Relaxed structures from a DFT study of these cases:
- the reaction Al* + Hdmae(g) → Al(dmae)* + H* (on O) (dmae = 2-dimethylaminoethoxide) at a top Al atom (originally bonded to 3 O) on bare α-Al2O3(0001)
- a top Al atom (originally bonded to 3 O) carrying 1 dmae (the surface has 1 H on its O atoms; dmae = 2-dimethylaminoethoxide) on bare α-Al2O3(0001)

They can include metastable forms and reference structures, such as a clean host or a free molecule. Learned potentials proposed many of the starting structures, and made any amorphous part.

A slab (Al56C4H11NO85), relaxed in r2SCAN+rVV10 with the first 35 atoms held:
157
Lattice="12.5758 0 0 -6.2879 10.891 0 0 0 27.5" pbc="T T F"
Al 0.001 0 6
Al 8.085 1.556 6
Al 3.594 3.112 6
Al -0.897 4.668 6
Al 7.187 6.224 6
Al 2.696 7.78 6
Al -1.796 9.335 6
O 11.002 0.59 6.137
O 1.299 1.069 6.137
O 3.871 1.453 6.137
O 6.511 2.146 6.137
O 9.383 2.625 6.137
O -0.621 3.009 6.137
O 2.019 3.702 6.137
O 4.892 4.181 6.137
O 7.464 4.565 6.137
O -2.472 5.258 6.137
O 0.401 5.737 6.137
O 2.972 6.121 6.137
O 5.612 6.814 6.137
O -4.091 7.293 6.137
O -1.519 7.677 6.137
O 1.121 8.369 6.137
O 3.994 8.848 6.137
O 6.565 9.233 6.137
O -3.37 9.925 6.137
O -0.498 10.404 6.137
O 2.074 10.789 6.137
Al 5.391 1.038 7.002
Al 0.899 2.594 7.002
Al 8.984 4.149 7.002
Al 4.492 5.705 7.002
Al 0.001 7.261 7.002
Al -4.491 8.817 7.002
Al 3.594 10.373 7.002
Al 2.696 0.526 7.286
Al 10.779 2.077 7.283
Al 6.288 3.628 7.289
Al 1.798 5.184 7.283
Al -2.693 6.736 7.278
Al 5.387 8.298 7.284
Al 0.902 9.856 7.284
O 4.263 0.055 8.3
O 6.785 0.56 8.289
O 9.593 0.922 8.273
O -0.217 1.62 8.268
O 2.302 2.116 8.281
O 5.094 2.485 8.293
O 7.859 3.179 8.286
O 10.374 3.678 8.266
O 0.616 4.053 8.268
O 3.383 4.733 8.282
O 5.89 5.221 8.283
O 8.685 5.612 8.284
O -1.108 6.293 8.267
O 1.409 6.789 8.28
O 4.209 7.156 8.283
O 6.977 7.834 8.286
O -3.085 8.345 8.291
O -0.279 8.718 8.277
O 2.487 9.392 8.282
O 5.013 9.887 8.292
O -4.782 10.259 8.282
Al 0.004 0.028 9.178
Al 8.087 1.553 9.18
Al 3.584 3.118 9.194
Al -0.899 4.666 9.15
Al 7.17 6.203 9.176
Al 2.707 7.776 9.183
Al -1.771 9.335 9.184
Al -4.49 8.812 9.512
Al 5.377 1.052 9.6
Al 0.899 2.604 9.611
Al 8.981 4.139 9.618
Al 4.483 5.693 9.593
Al 0.024 7.258 9.567
Al 3.593 10.366 9.582
O 1.105 0.961 10.446
O 9.188 2.497 10.435
O -0.632 3.237 10.411
O -2.301 5.181 10.431
O -1.486 7.898 10.45
O 8.372 0.094 10.483
O 11.182 0.457 10.464
O 3.863 1.659 10.51
O 6.673 2.04 10.498
O 2.205 3.604 10.463
O 4.709 4.091 10.505
O 7.487 4.802 10.511
O 0.212 5.657 10.469
O 2.98 6.327 10.488
O 5.781 6.689 10.476
O 8.312 7.214 10.515
O 1.292 8.259 10.482
O 3.815 8.751 10.487
O 6.645 9.384 10.547
O -0.712 10.315 10.491
O -3.265 9.77 10.554
Al 10.779 2.099 11.437
Al -2.631 6.749 11.366
Al 2.646 0.58 11.542
Al 6.304 3.627 11.527
Al 1.772 5.163 11.485
Al 5.382 8.282 11.515
Al 0.896 9.863 11.482
Al -0.918 4.644 11.718
Al -0.006 0.048 11.777
Al 8.093 1.593 11.767
Al 3.554 3.115 11.789
Al 7.154 6.193 11.759
Al 2.686 7.772 11.764
Al -1.812 9.342 11.8
Al -4.511 8.848 12.211
O 10.507 3.566 12.495
O 6.964 0.457 12.618
O 9.608 1.15 12.624
O -0.407 1.572 12.563
O 7.722 3.113 12.637
O 0.592 4.247 12.589
O -1.325 6.187 12.59
O 1.565 6.666 12.63
O 4.206 7.359 12.639
O 6.816 7.728 12.599
O -2.957 8.168 12.57
O -0.288 8.914 12.629
O 2.286 9.299 12.625
O 5.163 9.794 12.619
O -4.782 10.489 12.621
O -2.211 10.874 12.647
O 2.392 2.055 12.656
O 5.093 2.703 12.651
O 3.17 4.641 12.654
O 6.056 5.114 12.656
Al -0.012 7.249 12.718
Al 3.582 10.377 12.723
Al 5.388 1.045 12.762
Al 4.476 5.698 12.766
O 8.701 5.725 12.756
Al 0.822 2.632 13.135
Al 9.06 3.971 13.33
H 8.881 6.366 13.462
H -1.121 4.672 14.558
H 11.022 2.046 14.65
H 0.289 0.476 14.982
O 9.526 4.026 15.007
N 0.427 2.581 15.087
H 1.926 1.091 15.226
C -1.672 4.089 15.305
C -1.054 2.68 15.383
C 0.88 1.227 15.505
H 0.926 4.594 15.47
H 2.262 3.449 15.63
C 1.2 3.603 15.824
H -1.551 4.599 16.269
H -1.21 2.256 16.382
H 0.76 1.112 16.586
H 1.012 3.522 16.899

A slab (Al56C4H11NO85), relaxed in r2SCAN+rVV10 with the first 35 atoms held:
157
Lattice="12.5758 0 0 -6.2879 10.891 0 0 0 27.5" pbc="T T F"
Al 0.001 0 6
Al 8.085 1.556 6
Al 3.594 3.112 6
Al -0.897 4.668 6
Al 7.187 6.224 6
Al 2.696 7.78 6
Al -1.796 9.335 6
O 11.002 0.59 6.137
O 1.299 1.069 6.137
O 3.871 1.453 6.137
O 6.511 2.146 6.137
O 9.383 2.625 6.137
O -0.621 3.009 6.137
O 2.019 3.702 6.137
O 4.892 4.181 6.137
O 7.464 4.565 6.137
O -2.472 5.258 6.137
O 0.401 5.737 6.137
O 2.972 6.121 6.137
O 5.612 6.814 6.137
O -4.091 7.293 6.137
O -1.519 7.677 6.137
O 1.121 8.369 6.137
O 3.994 8.848 6.137
O 6.565 9.233 6.137
O -3.37 9.925 6.137
O -0.498 10.404 6.137
O 2.074 10.789 6.137
Al 5.391 1.038 7.002
Al 0.899 2.594 7.002
Al 8.984 4.149 7.002
Al 4.492 5.705 7.002
Al 0.001 7.261 7.002
Al -4.491 8.817 7.002
Al 3.594 10.373 7.002
Al 2.69 0.515 7.286
Al 10.783 2.076 7.288
Al 6.294 3.634 7.278
Al 1.794 5.189 7.283
Al -2.695 6.741 7.284
Al 5.392 8.3 7.282
Al 0.9 9.851 7.284
O 4.287 0.064 8.285
O 6.796 0.57 8.289
O 9.602 0.935 8.283
O -0.206 1.611 8.291
O 2.314 2.108 8.299
O 5.097 2.49 8.292
O 7.866 3.16 8.285
O 10.386 3.66 8.285
O 0.617 4.04 8.287
O 3.37 4.734 8.276
O 5.885 5.228 8.266
O 8.696 5.589 8.265
O -1.102 6.292 8.272
O 1.403 6.793 8.281
O 4.196 7.161 8.279
O 6.963 7.842 8.267
O -3.089 8.338 8.269
O -0.289 8.733 8.295
O 2.478 9.403 8.283
O 4.991 9.898 8.281
O -4.777 10.27 8.281
Al 7.189 6.224 9.149
Al 8.112 1.553 9.179
Al 3.582 3.133 9.183
Al -0.895 4.669 9.176
Al 2.691 7.79 9.182
Al -1.821 9.325 9.184
Al 6.29 10.879 9.191
Al 5.395 1.04 9.516
Al 0.896 2.573 9.599
Al 8.995 4.153 9.618
Al 4.482 5.727 9.565
Al 0.005 7.263 9.583
Al -4.497 8.811 9.611
Al 3.608 10.372 9.59
O 4.683 4.099 10.448
O 7.443 4.75 10.43
O -2.262 5.154 10.43
O 8.297 7.168 10.411
O 8.387 0.106 10.479
O 11.171 0.476 10.503
O 1.126 0.959 10.508
O 6.669 2.04 10.52
O 9.164 2.528 10.512
O -0.608 3.202 10.491
O 2.205 3.561 10.489
O 0.228 5.646 10.48
O 2.983 6.325 10.482
O 5.775 6.688 10.462
O -1.495 7.9 10.471
O 1.295 8.263 10.487
O 3.812 8.752 10.486
O 6.558 9.444 10.457
O -3.18 9.807 10.455
O 3.951 1.622 10.556
O -0.669 10.399 10.552
Al 6.246 3.685 11.36
Al -2.715 6.727 11.44
Al 2.669 0.446 11.544
Al 10.778 2.09 11.522
Al 1.793 5.178 11.48
Al 5.423 8.287 11.473
Al 0.917 9.856 11.516
Al 7.22 6.215 11.716
Al 8.129 1.55 11.769
Al 3.597 3.094 11.8
Al -0.929 4.654 11.758
Al 2.707 7.774 11.764
Al -1.837 9.302 11.793
Al -6.267 10.855 11.784
Al 5.375 1.001 12.223
O 8.726 5.755 12.492
O 6.971 0.484 12.603
O -0.392 1.501 12.649
O 2.47 1.985 12.647
O 5.19 2.691 12.57
O -2.062 3.572 12.617
O 0.616 4.245 12.615
O 3.207 4.628 12.628
O 6.086 5.094 12.592
O -1.303 6.186 12.618
O 1.586 6.663 12.625
O 4.228 7.357 12.63
O 6.806 7.727 12.567
O -2.951 8.19 12.593
O -0.279 8.908 12.62
O 2.305 9.296 12.637
O 5.176 9.758 12.644
O -2.202 10.84 12.629
O 9.616 1.132 12.655
Al 4.51 5.699 12.72
Al 0.005 7.247 12.724
O -4.769 10.379 12.655
Al 3.608 10.363 12.745
Al 0.895 2.587 12.764
O 7.773 3.117 12.796
Al -4.491 8.73 13.135
Al 9.114 4.304 13.334
H 7.094 2.965 13.473
H -2.712 6.573 14.543
H 7.205 6.473 14.714
O 8.986 4.743 15.013
H 5.917 8.54 15.007
N -4.561 8.374 15.092
C -3.339 6.103 15.309
H -5.807 10.072 15.266
C 7.924 6.899 15.414
H -2.489 8.585 15.43
C 6.748 9.014 15.53
H -3.418 10.082 15.547
C -3.422 9.017 15.785
H -2.799 6.157 16.263
H 7.509 6.818 16.426
H 6.629 8.903 16.612
H -3.511 8.881 16.867

A slab (Al56C4H11NO85), relaxed in r2SCAN+rVV10 with the first 35 atoms held:
157
Lattice="12.5758 0 0 -6.2879 10.891 0 0 0 27.5" pbc="T T F"
Al 0.001 0 6
Al 8.085 1.556 6
Al 3.594 3.112 6
Al -0.897 4.668 6
Al 7.187 6.224 6
Al 2.696 7.78 6
Al -1.796 9.335 6
O 11.002 0.59 6.137
O 1.299 1.069 6.137
O 3.871 1.453 6.137
O 6.511 2.146 6.137
O 9.383 2.625 6.137
O -0.621 3.009 6.137
O 2.019 3.702 6.137
O 4.892 4.181 6.137
O 7.464 4.565 6.137
O -2.472 5.258 6.137
O 0.401 5.737 6.137
O 2.972 6.121 6.137
O 5.612 6.814 6.137
O -4.091 7.293 6.137
O -1.519 7.677 6.137
O 1.121 8.369 6.137
O 3.994 8.848 6.137
O 6.565 9.233 6.137
O -3.37 9.925 6.137
O -0.498 10.404 6.137
O 2.074 10.789 6.137
Al 5.391 1.038 7.002
Al 0.899 2.594 7.002
Al 8.984 4.149 7.002
Al 4.492 5.705 7.002
Al 0.001 7.261 7.002
Al -4.491 8.817 7.002
Al 3.594 10.373 7.002
Al 2.695 0.515 7.283
Al 10.778 2.076 7.282
Al 6.295 3.628 7.287
Al 1.791 5.189 7.279
Al -2.693 6.742 7.284
Al 5.393 8.301 7.285
Al 0.897 9.856 7.288
O 4.279 0.07 8.287
O 6.793 0.572 8.291
O 9.595 0.929 8.281
O -0.214 1.609 8.279
O 2.301 2.107 8.277
O 5.104 2.506 8.299
O 7.868 3.174 8.281
O 10.389 3.665 8.267
O 0.616 4.038 8.266
O 3.381 4.725 8.292
O 5.887 5.236 8.285
O 8.697 5.603 8.27
O -1.103 6.292 8.265
O 1.417 6.788 8.285
O 4.194 7.156 8.289
O 6.955 7.83 8.295
O -3.099 8.346 8.272
O -0.277 8.72 8.285
O 2.476 9.404 8.283
O 4.992 9.892 8.283
O -4.786 10.265 8.281
Al -0.898 4.67 9.149
Al 8.095 1.562 9.191
Al 3.582 3.091 9.184
Al 7.208 6.207 9.185
Al 2.685 7.804 9.179
Al -1.798 9.336 9.176
Al 6.281 10.882 9.182
Al 4.488 5.708 9.516
Al 5.41 1.045 9.598
Al 0.886 2.573 9.565
Al 8.992 4.146 9.611
Al -0.007 7.269 9.618
Al -4.495 8.819 9.583
Al 3.588 10.385 9.59
O 2.194 3.562 10.449
O -2.27 5.156 10.411
O 0.251 5.626 10.43
O -1.534 7.91 10.43
O 8.376 0.1 10.503
O 11.176 0.48 10.486
O 1.117 0.977 10.483
O 3.9 1.685 10.49
O 6.692 2.051 10.509
O 9.204 2.513 10.457
O -0.593 3.213 10.463
O 7.471 4.788 10.455
O 2.986 6.311 10.521
O 8.281 7.201 10.472
O 1.315 8.228 10.511
O 3.801 8.765 10.479
O 6.571 9.436 10.487
O -3.206 9.82 10.48
O -0.671 10.319 10.491
O 4.705 4.167 10.556
O 5.703 6.668 10.55
Al 1.772 5.123 11.362
Al -2.67 6.732 11.44
Al 2.705 0.519 11.48
Al 10.774 2.108 11.473
Al 6.366 3.644 11.545
Al 5.381 8.312 11.516
Al 0.888 9.844 11.522
Al -0.906 4.7 11.716
Al 0 0.012 11.765
Al 8.107 1.591 11.785
Al 3.609 3.123 11.8
Al 7.237 6.205 11.794
Al 2.68 7.82 11.768
Al -1.767 9.314 11.758
Al 4.531 5.708 12.222
O -1.261 6.234 12.492
O 6.982 0.465 12.649
O 9.623 1.159 12.645
O -0.4 1.537 12.63
O 2.475 2.018 12.628
O 5.133 2.702 12.647
O -2.009 3.586 12.567
O 0.631 4.279 12.592
O 3.161 4.704 12.572
O 6.087 5.12 12.628
O 8.757 5.795 12.593
O 4.182 7.35 12.602
O 6.799 7.75 12.62
O -2.907 8.224 12.618
O -0.264 8.875 12.617
O 5.171 9.793 12.638
O -4.765 10.487 12.625
O -2.186 10.857 12.615
Al 0.895 2.611 12.717
O 7.77 3.126 12.656
Al -4.48 8.826 12.722
O 2.298 9.316 12.655
Al 3.596 10.389 12.745
Al 5.399 1.036 12.76
O 1.501 6.727 12.795
Al 9.059 4.192 13.135
Al -0.198 7.296 13.333
H 1.971 6.217 13.473
H -2.538 6.811 14.544
H -1.121 4.559 14.711
H 10.312 2.408 15.004
O -0.514 6.965 15.013
N 9.404 4.307 15.091
H 8.56 2.378 15.264
C -1.817 6.503 15.309
C -1.849 4.966 15.413
H 8.187 5.996 15.437
C 9.486 2.89 15.528
H 7.355 4.443 15.549
C 8.279 4.971 15.788
H -2.134 6.942 16.263
H -1.569 4.647 16.425
H 9.642 2.841 16.61
H 8.443 4.959 16.87

A slab (Al56C4H11NO85), relaxed in r2SCAN+rVV10 with the first 35 atoms held:
157
Lattice="12.5758 0 0 -6.2879 10.891 0 0 0 27.5" pbc="T T F"
Al 0.001 0 6
Al 8.085 1.556 6
Al 3.594 3.112 6
Al -0.897 4.668 6
Al 7.187 6.224 6
Al 2.696 7.78 6
Al -1.796 9.335 6
O 11.002 0.59 6.137
O 1.299 1.069 6.137
O 3.871 1.453 6.137
O 6.511 2.146 6.137
O 9.383 2.625 6.137
O -0.621 3.009 6.137
O 2.019 3.702 6.137
O 4.892 4.181 6.137
O 7.464 4.565 6.137
O -2.472 5.258 6.137
O 0.401 5.737 6.137
O 2.972 6.121 6.137
O 5.612 6.814 6.137
O -4.091 7.293 6.137
O -1.519 7.677 6.137
O 1.121 8.369 6.137
O 3.994 8.848 6.137
O 6.565 9.233 6.137
O -3.37 9.925 6.137
O -0.498 10.404 6.137
O 2.074 10.789 6.137
Al 5.391 1.038 7.002
Al 0.899 2.594 7.002
Al 8.984 4.149 7.002
Al 4.492 5.705 7.002
Al 0.001 7.261 7.002
Al -4.491 8.817 7.002
Al 3.594 10.373 7.002
Al 2.69 0.519 7.286
Al 10.785 2.076 7.283
Al 6.293 3.636 7.282
Al 1.794 5.187 7.282
Al -2.696 6.739 7.286
Al 5.392 8.299 7.284
Al 0.9 9.85 7.284
O 4.281 0.06 8.294
O 6.791 0.57 8.291
O 9.599 0.931 8.277
O -0.205 1.61 8.272
O 2.318 2.11 8.293
O 5.095 2.49 8.295
O 7.859 3.164 8.287
O 10.376 3.666 8.272
O 0.622 4.047 8.269
O 3.376 4.741 8.273
O 5.889 5.229 8.276
O 8.688 5.597 8.279
O -1.105 6.295 8.269
O 1.403 6.796 8.279
O 4.201 7.163 8.284
O 6.969 7.835 8.284
O -3.091 8.333 8.283
O -0.292 8.733 8.299
O 2.479 9.4 8.282
O 4.998 9.891 8.28
O -4.774 10.258 8.275
Al 8.109 1.553 9.172
Al 3.58 3.143 9.188
Al -0.895 4.664 9.154
Al 7.182 6.217 9.18
Al 2.69 7.786 9.183
Al -1.819 9.324 9.196
Al -6.277 10.887 9.172
Al 5.387 1.044 9.52
Al 0.905 2.581 9.616
Al 8.995 4.153 9.619
Al 4.481 5.727 9.573
Al 0.002 7.264 9.584
Al -4.494 8.801 9.59
Al 3.605 10.366 9.582
O -0.619 3.219 10.415
O -2.272 5.168 10.423
O 8.383 0.104 10.474
O 11.175 0.47 10.467
O 1.128 0.94 10.459
O 6.657 2.039 10.529
O 9.159 2.518 10.488
O 2.223 3.577 10.467
O 4.685 4.106 10.458
O 7.454 4.751 10.466
O 0.231 5.65 10.466
O 2.981 6.327 10.486
O 5.781 6.683 10.488
O 8.3 7.176 10.483
O -1.498 7.899 10.489
O 1.292 8.264 10.488
O 3.811 8.752 10.484
O 6.579 9.421 10.482
O -3.202 9.793 10.485
O 3.938 1.629 10.56
O -0.679 10.395 10.55
Al 6.23 3.678 11.38
Al 2.653 0.516 11.538
Al 10.805 2.092 11.46
Al 1.787 5.162 11.483
Al -2.698 6.69 11.484
Al 5.405 8.283 11.479
Al 0.919 9.858 11.515
Al 0.003 0.013 11.748
Al -0.89 4.642 11.708
Al 8.137 1.547 11.759
Al 3.554 3.1 11.819
Al 7.231 6.175 11.78
Al 2.697 7.77 11.765
Al -1.824 9.316 11.799
Al 5.371 1.011 12.234
O -2.033 3.557 12.51
O 6.97 0.489 12.601
O 9.631 1.134 12.636
O -0.383 1.536 12.567
O 5.163 2.693 12.583
O 0.622 4.227 12.578
O 3.2 4.64 12.649
O 6.075 5.08 12.619
O 8.734 5.726 12.603
O -1.289 6.164 12.612
O 1.578 6.663 12.63
O 4.221 7.364 12.628
O 6.79 7.705 12.631
O -2.926 8.188 12.637
O -0.275 8.915 12.625
O 2.307 9.3 12.635
O 5.187 9.775 12.626
O -4.789 10.448 12.648
O -2.218 10.858 12.621
O 2.402 2.022 12.653
Al 4.506 5.707 12.729
Al -0.002 7.251 12.724
Al 3.613 10.362 12.746
O 7.777 3.112 12.796
Al -4.499 8.787 12.758
Al 0.836 2.612 13.129
Al 9.191 4.224 13.337
H 7.129 2.918 13.49
H -1.044 4.71 14.596
H 11.041 2.089 14.657
H 0.289 0.488 15.014
O 9.588 4.09 15.026
N 0.46 2.586 15.086
H 1.943 1.082 15.223
C -1.61 4.126 15.333
C -1.018 2.705 15.393
H 0.994 4.597 15.437
C 0.903 1.234 15.516
H 2.313 3.432 15.604
C 1.255 3.607 15.803
H -1.482 4.622 16.303
H -1.173 2.275 16.389
H 0.798 1.136 16.601
H 1.072 3.543 16.88
